Relaxed structures from a DFT study of a free-standing (111) film of 8 cation layers cut from polar orthorhombic (Pca21) Hf0.5Zr0.5O2; polar axis c, Hf and Zr in alternate planes, in-plane lattice relaxed, with areas as cut, bare

They can include metastable forms, forms that only their symmetry keeps from distorting, and reference structures, such as a clean host or a free molecule. Many lattices were held, and may come from another functional. Learned potentials proposed many of the starting structures, and made any amorphous part.

A film (16 Hf, 64 O and 16 Zr atoms), relaxed in r2SCAN+rVV10 with the lattice free:
96
Lattice="7.1086 -0.002 0 3.5232 6.3102 0 0 0 37" pbc="T T F"
O 1.036 0.052 7.009
O 8.625 5.744 7.14
O 3.551 2.514 7.255
O 6.862 2.587 7.662
Zr 3.451 4.934 7.91
Hf 5.131 1.387 8.045
Zr 1.784 1.642 7.996
Hf 7.203 4.599 8.267
O 3.354 0.307 8.73
O 8.968 3.716 8.819
O 5.171 4.43 8.836
O 6.47 0.151 9.191
O 4.68 2.059 9.926
O 1.556 1.483 10.045
O 7.196 4.595 10.341
Zr 3.474 0.507 10.901
Zr 5.325 3.708 10.979
O 3.355 4.503 10.984
Hf 8.787 3.365 11.061
Hf 7.14 0.297 11.166
O 6.919 2.32 11.661
O 5.401 5.769 11.735
O 5.177 0.159 11.844
O 2.919 2.092 12.14
O 8.212 4.067 12.917
O 5.107 3.498 13.031
O 7.204 0.279 13.327
Zr 7.011 2.502 13.863
O 3.367 0.182 13.958
Zr 8.881 5.704 13.973
Hf 3.574 2.29 14.144
Hf 5.203 5.379 14.053
O 5.412 1.461 14.715
O 3.348 4.309 14.651
O 1.608 2.148 14.811
O 6.453 4.084 15.125
O 4.641 6.059 15.908
O 8.649 5.496 16.017
O 3.631 2.27 16.305
O 6.908 2.171 16.939
Zr 3.439 4.494 16.852
Hf 5.219 1.064 17.037
Zr 1.787 1.391 16.956
Hf 7.108 4.281 17.118
O 6.883 6.299 17.632
O 8.946 3.454 17.693
O 5.146 4.134 17.795
O 9.988 6.075 18.111
O 4.655 1.739 18.89
O 1.552 1.182 18.999
O 7.165 4.259 19.286
Zr 3.452 0.171 19.827
Zr 5.325 3.381 19.938
O 3.335 4.162 19.922
Hf 8.751 3.056 20.026
Hf 3.532 6.276 20.106
O 6.895 1.98 20.623
O 5.374 5.447 20.676
O 8.678 6.121 20.777
O 2.899 1.756 21.087
O 8.188 3.728 21.878
O 5.093 3.175 21.982
O 3.591 6.249 22.272
Zr 6.982 2.168 22.833
Zr 8.86 5.373 22.927
O 6.868 6.151 22.911
Hf 5.18 5.046 23
Hf 3.551 1.954 23.071
O 5.377 1.123 23.646
O 3.316 3.967 23.59
O 1.591 1.791 23.749
O 6.431 3.758 24.085
O 4.599 5.697 24.857
O 8.648 5.155 24.978
O 3.613 1.961 25.246
Zr 3.407 4.142 25.786
Zr 1.768 1.039 25.868
O 6.876 1.839 25.861
Hf 5.176 0.741 26.008
Hf 7.093 3.972 26.091
O 6.843 5.984 26.549
O 1.807 3.105 26.651
O 5.125 3.773 26.766
O 9.972 5.736 27.054
O 1.479 0.838 27.883
O 4.648 1.398 27.854
O 7.147 3.976 28.252
Zr 5.29 3.144 28.817
O 3.268 3.812 28.849
Hf 1.584 2.601 28.873
Zr 6.938 6.219 28.933
Hf 3.381 5.963 29.007
O 6.833 1.793 29.567
O 5.218 5.14 29.606
O 8.671 5.732 29.771
O 2.811 1.466 29.991
